Relaxed structures: amorphous Si83N17 at 2.592 g/cm³

A learned potential made each cell by melting and quenching, and DFT then relaxed it at 0 K.

A cell of the glass, at a fixed density (N18Si86), relaxed in r2SCAN+rVV10:
104
Lattice="11.9555 0 0 0 11.9555 0 0 0 11.9555" pbc="T T T"
Si 0.389 0.913 0.038
Si 9.412 4.261 0.17
Si 8.917 8.57 0.242
Si 11.586 10.683 0.453
Si 8.799 0.561 0.739
Si 2.885 8.33 0.77
Si 4.676 9.868 1.012
N 1.551 1.409 1.215
Si 6.551 0.943 1.324
Si 3.263 1.609 1.278
Si 6.877 9.147 1.541
Si 6.117 3.232 1.613
Si 3.862 3.854 1.6
Si 11.547 6.915 1.692
N 11.1 10.119 2.048
Si 10.075 5.19 2.174
Si 10.141 8.673 2.245
Si 6.406 6.963 2.262
Si 1.715 7.138 2.509
Si 7.653 11.209 2.503
Si 9.982 1.297 2.582
N 3.824 0.789 2.772
Si 0.892 1.581 2.806
N 11.346 2.4 2.754
Si 4.359 11.111 3.06
Si 3 5.342 3.232
Si 11.044 11.351 3.252
Si 8.152 5.69 3.353
N 0.703 0.029 3.495
Si 7.004 3.619 3.677
Si 11.16 3.867 3.709
N 1.954 2.443 3.814
N 3.143 10.307 4.049
Si 4.94 7.236 4.096
Si 3.516 1.814 4.17
Si 8.383 1.813 4.197
Si 8.915 8.644 4.345
Si 1.466 3.985 4.427
Si 6.209 11.029 4.605
Si 1.716 11.175 4.612
Si 1.302 7.854 4.733
Si 3.366 8.79 4.93
Si 6.611 8.771 4.97
Si 5.135 3.42 5.051
Si 9.97 10.529 5.111
Si 9.379 6.584 5.245
Si 9.61 3.324 5.387
Si 0.166 9.738 5.544
Si 8.165 0.005 5.671
Si 4.582 5.633 5.75
N 1.105 6.523 5.855
Si 2.846 0.564 6.233
N 1.778 3.856 6.167
Si 11.415 6.451 6.487
Si 5.096 0.06 6.605
Si 8.384 5 6.631
Si 2.349 5.483 6.567
Si 5.955 2.208 6.863
Si 1.764 2.413 7.21
Si 10.732 2.658 7.21
Si 6.099 8.716 7.246
Si 3.735 8.758 7.356
Si 6.29 5.678 7.455
N 0.191 1.675 7.566
Si 0.335 10.144 7.785
Si 7.987 0.21 8.014
Si 11.342 4.723 7.977
N 6.827 7.3 8.01
Si 2.587 10.739 8.021
Si 11.072 8.18 8.168
N 2.404 5.691 8.284
Si 6.073 10.8 8.344
N 11.139 11.248 8.513
N 9.455 8.879 8.551
N 2.284 3.017 8.729
Si 5.7 3.615 8.676
Si 9.249 4.83 8.813
Si 9.104 2.321 8.945
Si 2.796 7.23 8.988
Si 9.553 10.638 8.953
Si 11.719 0.843 9.067
Si 1.389 4.492 9.071
Si 8.143 7.771 9.06
N 8.849 6.323 9.633
Si 3.681 3.028 9.771
N 10.505 1.803 9.884
Si 0.747 8.042 9.863
Si 7.119 2.556 10.158
Si 2.358 11.533 10.22
N 0.936 0.633 10.322
Si 5.579 10.352 10.674
Si 6.896 8.422 10.936
Si 3.955 1.039 11.039
Si 6.2 0.582 11.079
Si 9.614 6.422 11.193
Si 3.751 6.725 11.172
Si 10.979 2.67 11.341
Si 0.758 4.402 11.283
Si 9.526 10.701 11.321
Si 11.887 6.549 11.401
Si 1.47 9.654 11.384
Si 3.059 4.528 11.511
Si 7.13 4.242 11.787
Si 6.008 6.403 11.866

A cell of the glass, at a fixed density (N16Si81), relaxed in r2SCAN+rVV10:
97
Lattice="11.6984 0 0 0 11.6984 0 0 0 11.6984" pbc="T T T"
Si 1.774 11.011 0.143
Si 4.811 1.276 0.208
Si 4.015 4.962 0.264
Si 11.428 9.633 0.321
Si 7.702 11.071 0.29
Si 10.021 11.42 0.342
Si 7.494 7.217 0.489
Si 4.283 8.684 0.572
N 10.077 2.873 0.717
N 10.502 5.886 0.677
N 1.399 6.953 0.869
Si 11.054 4.27 1.029
Si 11.527 6.957 1.579
N 10.976 8.588 1.67
Si 10.428 1.553 1.821
Si 7.105 4.447 1.945
Si 2.652 7.584 1.914
Si 2.555 0.194 2.266
Si 4.743 4.161 2.318
Si 4.281 1.81 2.419
Si 6.964 10.753 2.487
Si 5.403 9.089 2.595
Si 7.649 2.358 2.657
Si 7.991 6.529 2.711
Si 0.941 1.807 2.836
N 9.232 1.714 3.064
N 11.499 6.343 3.2
Si 10.244 9.147 3.178
Si 0.06 4.621 3.293
Si 3.571 5.879 3.298
Si 6.059 0.897 3.533
Si 2.187 3.921 3.456
Si 3.708 10.277 3.713
Si 2.001 8.744 3.887
Si 10.095 6.916 4.062
Si 6.523 7.656 4.142
Si 8.286 9.93 4.216
Si 0.261 10.096 4.438
Si 7.292 3.62 4.683
Si 0.897 0.6 4.789
Si 9.552 1.733 4.792
Si 10.768 3.657 5.214
Si 8.977 5.148 5.245
Si 4.821 6.508 5.192
N 5.979 0.562 5.284
N 7.433 8.74 5.26
Si 3.137 3.376 5.488
N 8.081 2.312 5.564
Si 4.576 11.301 5.723
Si 5.303 4.279 5.763
Si 9.407 11.247 5.756
Si 2.847 1.13 5.977
Si 2.342 7.968 6.021
N 4.059 7.733 6.163
Si 7.139 1.207 6.43
Si 10.807 7.38 6.363
Si 11.031 9.727 6.555
N 8.25 0.004 6.967
Si 7.659 8.248 6.975
Si 0.565 0.923 7.056
Si 1.087 6.373 7.093
Si 8.941 6.383 7.169
N 4.724 10.421 7.225
Si 1.961 4.234 7.309
Si 11.63 3.139 7.352
Si 4.664 8.7 7.437
N 6.482 1.938 7.838
N 6.156 7.993 7.798
Si 5.727 3.511 7.928
Si 1.96 8.994 8.174
Si 0.364 10.717 8.417
Si 2.694 1.084 8.472
Si 3.558 3.269 8.711
Si 8.547 11.472 8.661
N 3.571 8.594 8.801
Si 4.523 11.272 8.832
Si 8.757 9.222 8.943
Si 6.524 0.814 9.209
Si 9.117 5.452 9.229
Si 0.728 7.298 9.2
Si 10.709 3.835 9.403
Si 6.883 4.974 9.379
Si 6.15 7.245 9.392
Si 10.504 0.58 9.916
Si 10.621 8.416 10.13
Si 3.942 7.53 10.16
Si 1.135 1.131 10.433
Si 7.215 8.999 10.741
Si 9.385 2.466 10.854
Si 3.456 2.953 10.975
Si 0.822 4.137 10.971
N 1.714 2.641 11.119
Si 2.04 6.212 11.071
Si 3.997 10.762 11.14
Si 9.497 6.662 11.185
Si 7.089 1.608 11.324
Si 6.311 5.247 11.584

A cell of the glass, at a fixed density (N18Si85), relaxed in r2SCAN+rVV10:
103
Lattice="11.9134 0 0 0 11.9134 0 0 0 11.9134" pbc="T T T"
Si 7.103 2.25 0.062
N 8.573 5.127 0.143
Si 3.332 9.953 0.268
Si 4.282 7.556 0.516
Si 7.674 9.754 0.552
Si 0.655 3.402 0.68
Si 11.563 9.788 0.682
Si 5.507 10.798 0.669
Si 3.045 1.704 0.976
Si 9.653 8.399 1.072
Si 11.16 0.066 1.335
Si 6.502 7.742 1.322
Si 1.596 8.736 1.306
Si 7.494 5.63 1.402
Si 5.659 4.211 1.518
Si 11.498 5.474 1.574
Si 8.939 11.42 1.799
Si 7.965 1.575 2.115
Si 2.838 11.517 2.098
Si 0.022 2.012 2.439
Si 3.137 7.221 2.617
Si 4.18 2.834 2.712
N 8.359 5.879 2.869
Si 4.916 10.839 2.915
Si 9.754 2.762 3.11
N 6.321 7.686 3.082
Si 4.237 5.174 3.176
Si 9.852 5.106 3.301
Si 0.972 6.507 3.26
Si 9.609 8.904 3.316
N 9.012 10.54 3.312
Si 6.271 0.731 3.581
Si 4.888 8.527 3.629
Si 1.35 10.539 3.766
N 5.244 2.081 3.882
Si 7.549 6.884 4.02
Si 11.835 8.566 3.962
Si 1.397 2.468 4.348
N 8.647 8.098 4.537
Si 8.744 11.445 4.752
Si 10.018 1.411 4.943
N 7.096 0.05 4.951
Si 0.289 0.485 5.019
Si 0.872 4.749 4.974
Si 5.322 5.229 5.193
N 7.008 5.798 5.258
Si 5.14 2.94 5.395
Si 10.628 5.437 5.561
Si 2.759 9.88 5.56
Si 3.126 1.986 5.879
Si 4.54 8.431 5.873
Si 11.204 7.764 6.143
Si 9.062 8.71 6.111
N 9.168 10.44 6.092
Si 3.922 11.751 6.317
Si 6.301 11.553 6.441
N 9.492 4.701 6.703
Si 7.785 5.094 6.67
Si 4.142 6.368 6.841
Si 2.046 5.287 6.921
Si 1.048 9.117 6.948
Si 6.559 3.096 7.141
Si 6.298 9.33 7.149
Si 0.315 11.333 7.08
Si 9.459 1.604 7.151
N 7.761 8.334 7.156
Si 9.982 11.291 7.395
Si 2.574 3.149 7.783
Si 7.15 1.066 8.132
Si 9.843 3.692 8.126
Si 7.667 6.867 8.134
Si 3.508 11.69 8.594
N 1.408 2.24 8.75
Si 4.752 3.286 8.659
N 11.357 4.198 8.657
Si 0.587 5.546 8.716
Si 5.397 6.816 8.826
Si 1.369 0.53 8.864
Si 1.375 8.943 9.199
Si 5.823 9.071 9.418
Si 5.107 1.142 9.489
N 8.807 3.465 9.572
Si 9.705 10.948 9.631
Si 0.482 3.299 9.703
Si 11.635 7.413 9.718
Si 9.281 7.387 9.825
N 1.518 4.639 9.939
Si 3.628 9.824 9.897
Si 8.462 1.75 10.024
Si 5.663 4.907 10.043
N 9.828 0.732 10.229
Si 3.215 7.471 10.175
Si 8.072 9.402 10.247
N 0.588 0.107 10.349
Si 11.888 10.365 10.372
Si 7.793 4.213 10.794
Si 11.286 1.037 11.164
N 11.754 2.699 11.166
Si 2.058 4.981 11.54
Si 1.156 7.132 11.594
Si 5.116 1.057 11.776
Si 4.351 5.249 11.868
Si 9.845 6.332 11.87

A cell of the glass, at a fixed density (N16Si81), relaxed in r2SCAN+rVV10:
97
Lattice="11.6984 0 0 0 11.6984 0 0 0 11.6984" pbc="T T T"
Si 8.808 7.112 0.041
Si 10.725 5.803 0.237
Si 1.069 7.053 0.321
N 4.727 6.138 0.482
Si 1.595 0.156 0.569
Si 8.523 9.393 0.577
Si 6.093 7.133 0.752
N 7.571 6.373 1.085
Si 9.845 2.156 1.203
Si 4.49 4.621 1.276
Si 6.503 3.431 1.532
Si 10.581 9.595 1.577
N 5.667 8.399 1.811
Si 10.169 4.352 1.93
Si 3.928 8.773 1.958
Si 5.686 11.612 2.009
Si 10.707 7.302 2.117
Si 6.872 9.633 2.212
Si 7.947 5.118 2.256
Si 1.85 0.495 2.804
Si 8.789 1.194 3.035
Si 3.76 10.878 3.008
Si 6.494 1.732 3.067
Si 2.2 2.911 3.118
Si 3.486 5.065 3.292
Si 9.821 10.828 3.401
Si 0.15 3.973 3.494
Si 3.119 7.385 3.589
Si 0.157 7.007 4.102
N 1.573 7.996 4.104
Si 7.887 9.832 4.314
Si 0.209 11.266 4.299
N 0.751 5.392 4.361
Si 7.362 5.8 4.356
Si 5.262 4.924 4.777
Si 5.446 2.627 4.962
Si 1.521 9.486 5.008
Si 3.636 10.41 5.247
Si 9.174 1.552 5.281
Si 3.036 2.584 5.28
Si 8.159 7.768 5.275
Si 11.124 2.769 5.357
Si 4.377 8.197 5.493
Si 10.355 7.443 5.921
Si 1.054 4.977 6.028
Si 6.886 11.127 6.057
Si 0.482 0.857 6.194
Si 2.782 0.553 6.345
Si 7.294 2.397 6.34
N 2.329 3.834 6.346
Si 8.042 4.639 6.257
N 11.303 4.112 6.455
Si 9.165 11.317 6.694
N 7.341 7.847 6.844
Si 10.095 5.302 6.907
Si 6.105 9.06 6.87
Si 5.028 5.207 7.103
Si 3.422 6.87 7.185
Si 1.072 9.05 7.256
Si 10.501 9.382 7.33
Si 7.066 6.302 7.602
Si 1.174 6.705 7.58
Si 10.588 1.081 7.894
Si 2.072 3.438 8.069
Si 3.428 1.56 8.251
N 5.281 9.13 8.43
N 2.276 9.727 8.403
Si 5.103 3.227 8.489
Si 7.291 2.462 8.632
Si 3.615 8.598 8.629
Si 11.493 3.117 8.815
Si 10.22 5.059 9.188
Si 1.81 10.981 9.507
N 2.917 0.606 9.606
Si 10.185 9.365 9.644
Si 11.23 11.449 9.614
Si 3.573 4.534 9.651
Si 8.16 4.217 9.949
Si 0.61 6.02 9.871
Si 7.512 6.488 9.858
Si 6.019 9.238 9.983
Si 8.102 10.329 10.213
Si 7.231 0.81 10.3
N 3.41 8.026 10.292
N 0.149 2.703 10.53
Si 4.373 6.61 10.562
N 6.064 7.484 10.61
N 4.864 10.155 10.948
Si 3.325 1.238 11.203
Si 0.835 4.142 11.237
N 1.865 10.267 11.24
Si 5.309 0.097 11.446
Si 11.425 1.249 11.39
Si 0.276 9.184 11.442
Si 3.42 9.305 11.47
Si 7.957 2.601 11.627
Si 3.006 3.472 11.676

A cell of the glass, at a fixed density (N18Si85), relaxed in r2SCAN+rVV10:
103
Lattice="11.9134 0 0 0 11.9134 0 0 0 11.9134" pbc="T T T"
Si 1.617 10.58 0.143
Si 10.52 3.579 0.186
Si 7.623 0.837 0.271
Si 6.479 2.831 0.255
N 3.828 5.577 0.348
Si 6.243 8.2 0.355
Si 2.993 0.513 0.497
Si 3.18 9.049 0.831
Si 7.321 4.891 1.037
Si 10.611 6.617 1.141
Si 0.95 6.001 1.343
Si 4.378 2.228 1.412
Si 0.339 2.604 1.359
Si 9.819 9.65 1.377
Si 11.813 10.75 1.634
Si 3.822 4.461 1.702
Si 9.447 4.728 1.84
N 10.066 8.032 1.92
Si 2.067 7.714 2.344
Si 1.627 4.124 2.526
Si 4.381 10.123 2.546
Si 7.453 1.117 2.681
Si 11.427 0.817 2.761
Si 5.843 4.911 2.784
Si 6.111 8.602 2.76
N 8.917 10.256 2.754
Si 0.779 9.378 3.255
Si 9.311 11.869 3.367
Si 5.563 0.003 3.46
Si 10.323 7.679 3.56
Si 4.105 1.82 3.717
Si 6.974 3.216 3.839
Si 10.5 5.342 3.863
Si 7.998 9.296 3.97
Si 5.564 6.749 4.077
Si 3.291 6.956 4.138
Si 2.681 10.342 4.159
N 11.452 8.735 4.301
N 8.827 7.822 4.371
Si 0.545 4.349 4.574
Si 2.618 0.563 4.903
Si 0.403 0.66 4.964
N 9.389 5.281 5.213
Si 5.227 2.928 5.398
Si 8.439 3.857 5.474
Si 3.259 8.756 5.627
Si 9.554 11.615 5.641
Si 2.093 5.683 5.664
Si 5.923 11.277 5.727
Si 9.044 6.884 5.778
Si 11.678 2.607 5.94
Si 11.598 8.684 6.017
Si 9.49 1.906 6.088
Si 6.103 7.182 6.338
Si 7.882 10.259 6.273
Si 3.799 4.399 6.621
N 10.377 7.604 6.65
Si 11.547 10.966 6.601
Si 1.616 7.718 6.74
Si 5.207 9.279 6.664
N 7.712 6.757 6.831
Si 5.274 1.18 6.956
N 7.789 3.963 7.102
Si 3.021 0.812 7.174
Si 7.948 5.439 7.949
Si 4.768 6.071 7.922
Si 8.312 2.504 7.963
Si 2.581 2.971 7.972
Si 0.293 3.139 8.091
Si 10.375 7.112 8.298
N 9.614 5.577 8.42
Si 8.24 9.568 8.743
Si 6.49 1.456 8.87
Si 4.501 9.333 8.862
Si 3.032 11.122 8.863
Si 1.355 7.913 8.99
Si 11.343 11.298 8.98
Si 10.397 4.206 9.107
N 11.906 6.797 9.085
N 9.427 8.289 9.15
N 9.221 2.957 9.364
Si 3.506 7.233 9.488
Si 6.372 5.507 9.553
Si 0.088 1.461 9.696
Si 1.18 10.108 9.804
Si 3.397 2.986 10.109
Si 5.683 3.345 10.065
Si 6.339 9.538 10.251
Si 4.019 0.605 10.411
Si 9.396 10.894 10.355
Si 9.912 1.931 10.631
Si 11.744 6.085 10.643
Si 6.189 11.818 10.61
N 10.951 4.569 10.691
Si 2.773 5.254 10.889
Si 9.344 7.984 10.857
N 9.091 0.509 11.191
Si 7.501 6.556 11.325
Si 1.588 2.01 11.4
N 10.741 7.195 11.441
N 1.278 5.86 11.514
N 9.31 9.593 11.596
Si 4.227 7.229 11.79

A cell of the glass, at a fixed density (N16Si81), relaxed in r2SCAN+rVV10:
97
Lattice="11.6984 0 0 0 11.6984 0 0 0 11.6984" pbc="T T T"
Si 6.634 8.111 0.207
Si 1.126 8.766 0.196
N 5.926 2.439 0.294
Si 3.227 5.842 0.436
Si 1.712 1.562 0.589
Si 0.281 4.734 0.569
Si 5.719 10.185 0.574
Si 9.453 11.329 0.65
Si 10.672 8.215 0.94
Si 8.415 5.23 0.992
N 3.917 4.401 1.12
Si 1.842 10.895 1.051
Si 2.849 7.863 1.477
Si 10.458 6.044 1.713
Si 7.288 11.315 1.75
Si 6.517 1.818 1.819
Si 3.855 9.947 1.831
Si 8.57 3.054 1.908
Si 6.873 6.703 1.993
Si 0.878 3.11 2.13
Si 4.227 4.09 2.808
Si 10.306 11.435 2.786
Si 10.27 9.051 3.051
Si 4.596 1.812 3.174
Si 0.895 11.091 3.179
Si 10.526 2.964 3.324
Si 8.106 8.204 3.379
Si 2.142 7.571 3.606
Si 7.128 10.254 3.803
Si 2.194 3.921 3.879
Si 10.784 5.294 3.912
Si 5.549 5.73 3.902
Si 4.819 9.782 3.968
Si 2.642 0.677 4.122
Si 0.509 8.996 4.378
Si 4.268 7.608 4.497
Si 8.82 11.687 4.56
Si 1.242 5.786 4.673
Si 7.55 6.637 4.945
Si 5.485 2.259 5.231
Si 7.821 1.979 5.308
Si 11.122 1.956 5.391
Si 1.694 2.309 5.426
Si 3.457 10.757 5.588
Si 9.533 5.806 5.777
Si 4.954 4.439 5.974
Si 10.591 11.486 6.136
N 1.379 6.321 6.368
Si 0.238 7.645 6.397
Si 1.059 10.424 6.549
Si 8.675 3.794 6.634
Si 4.989 0.498 6.709
Si 6.705 7.714 6.746
Si 4.349 7.728 6.795
N 3.424 4.532 6.862
N 10.408 6.89 6.89
Si 7.306 0.244 6.989
Si 2.822 6.07 7.322
Si 2.546 3.104 7.418
N 0.846 8.892 7.45
Si 6.684 4.512 7.526
Si 7.558 9.684 7.505
Si 10.358 2.556 7.563
Si 3.696 9.787 7.777
Si 9.339 0.535 8.03
Si 4.145 1.796 8.347
Si 7.219 6.466 8.576
Si 10.258 6.862 8.642
Si 0.546 2.869 8.824
Si 1.989 11.333 8.801
Si 5.699 9.775 8.908
N 2.672 5.998 9.043
Si 5.787 3.217 9.117
N 10.463 8.51 9.093
Si 0.389 9.026 9.102
N 8.8 6.208 9.224
Si 9.089 9.548 9.293
N 11.511 5.98 9.43
N 9.612 11.205 9.374
N 0.577 10.645 9.584
Si 5.695 7.565 9.875
Si 4.131 5.818 10.043
Si 1.345 6.439 10.045
Si 10.989 4.442 10.147
N 4.764 4.184 10.19
N 1.328 8.161 10.249
Si 3.527 0.716 10.252
Si 8.652 4.755 10.308
Si 5.684 11.49 10.415
Si 10.985 11.46 10.382
Si 6.912 1.85 10.619
Si 11.529 1.888 10.856
N 3.184 2.003 11.435
Si 9.129 1.877 11.6
Si 4.426 3.251 11.634
N 1.595 5.621 11.552
Si 8.758 9.066 11.565
